Relaxed point defects in Ti15Ga5Sn4 (Ima2)

Each is one defect in a periodic cell, named by the atoms that it adds and removes. Nearby atoms may have rearranged, and its site needn't be the most stable one. Unless it was free, the lattice is the bulk crystal's, which may come from another functional.

One interstitial N atom (Ga20NSn16Ti60, net moment 3.8 μB), relaxed in r2SCAN with the lattice free:
97
Lattice="0 -10.4605 -0.0171 0 -0.0171 -10.4849 15.2852 0 0" pbc="T T T"
Ti 10.108 -5.362 -10.366
Ti 12.824 -5.362 -10.366
Ti 0.106 -5.256 -10.356
Ti 7.541 -5.256 -10.356
Ti 2.586 -5.201 -10.421
Ti 5.061 -5.201 -10.421
Ti 11.466 -8.225 -9.769
Ti 1.294 -8.234 -9.743
Ti 6.354 -8.234 -9.743
Ti 3.824 -2.291 -9.692
Ti 8.832 -2.326 -9.71
Ti 14.101 -2.326 -9.71
N 11.466 -6.367 -9.388
Ga 1.322 -3.514 -8.764
Ga 6.325 -3.514 -8.764
Sn 11.466 -3.455 -8.781
Sn 3.824 -7.006 -8.749
Ga 8.713 -6.994 -8.745
Ga 14.219 -6.994 -8.745
Ti 3.824 -9.733 -8.274
Ti 8.934 -9.621 -8.295
Ti 13.999 -9.621 -8.295
Ti 1.289 -0.856 -8.255
Ti 6.358 -0.856 -8.255
Ti 11.466 -0.757 -8.23
Ti 1.304 -5.957 -7.558
Ti 6.343 -5.957 -7.558
Ti 8.815 -4.5 -7.61
Ti 14.118 -4.5 -7.61
Ti 11.466 -5.978 -7.538
Ti 3.824 -4.448 -7.544
Sn 1.278 -8.776 -6.997
Sn 6.369 -8.776 -6.997
Sn 11.466 -8.735 -7
Sn 3.824 -1.713 -6.953
Sn 8.918 -1.698 -6.987
Sn 14.014 -1.698 -6.987
Ti 3.824 -7.504 -6.019
Ti 8.919 -7.511 -6.043
Ti 14.013 -7.511 -6.043
Ti 1.269 -2.939 -6.019
Ti 6.379 -2.939 -6.019
Ti 11.466 -2.944 -6.041
Ga 0.009 -5.237 -5.261
Ga 2.551 -5.23 -5.255
Ga 5.096 -5.23 -5.255
Ga 7.639 -5.237 -5.261
Ga 10.18 -5.215 -5.266
Ga 12.753 -5.215 -5.266
Ti 7.651 -10.464 -5.167
Ti 15.281 -10.464 -5.167
Ti 10.134 -10.401 -5.198
Ti 12.798 -10.401 -5.198
Ti 2.486 -0.062 -5.158
Ti 5.162 -0.062 -5.158
Ti 1.225 -7.524 -4.476
Ti 6.423 -7.524 -4.476
Ti 11.466 -7.538 -4.487
Ti 8.856 -2.95 -4.455
Ti 14.076 -2.95 -4.455
Ti 3.824 -2.927 -4.456
Sn 3.824 -8.739 -3.537
Ga 8.93 -8.73 -3.544
Ga 14.003 -8.73 -3.544
Ga 1.285 -1.733 -3.524
Ga 6.362 -1.733 -3.524
Sn 11.466 -1.727 -3.535
Ti 8.895 -6.074 -3
Ti 14.038 -6.074 -3
Ti 3.824 -6.001 -3.01
Ti 11.466 -4.456 -2.978
Ti 1.28 -4.396 -3.004
Ti 6.367 -4.396 -3.004
Ti 1.218 -9.728 -2.36
Ti 6.429 -9.728 -2.36
Ti 11.466 -9.664 -2.364
Ti 3.824 -0.8 -2.351
Ti 8.86 -0.754 -2.343
Ti 14.073 -0.754 -2.343
Sn 11.466 -6.942 -1.795
Sn 1.313 -6.928 -1.74
Sn 6.334 -6.928 -1.74
Sn 8.917 -3.569 -1.709
Sn 14.015 -3.569 -1.709
Sn 3.824 -3.502 -1.746
Ti 3.824 -8.208 -0.791
Ti 8.868 -8.159 -0.795
Ti 14.064 -8.159 -0.795
Ti 1.273 -2.31 -0.776
Ti 6.374 -2.31 -0.776
Ti 11.466 -2.313 -0.808
Ga 10.182 -0.027 -0.053
Ga 12.75 -0.027 -0.053
Ga 0.008 -0.009 -0.014
Ga 2.55 -0.022 -0.049
Ga 5.097 -0.022 -0.049
Ga 7.639 -0.009 -0.014
